Relaxed crystal structures

MgZn2S3 (Imm2), relaxed in r2SCAN+rVV10:
{"group": "Imm2", "cell": {"a": 3.855, "b": 11.59, "c": 5.471}, "sites": [["Mg", "2a", 0, 0, 0], ["Zn", "4d", 0, 0.3315, 0.9993], ["S", "2b", 0, 0.5, 0.7668], ["S", "4d", 0, 0.1716, 0.7417]]}
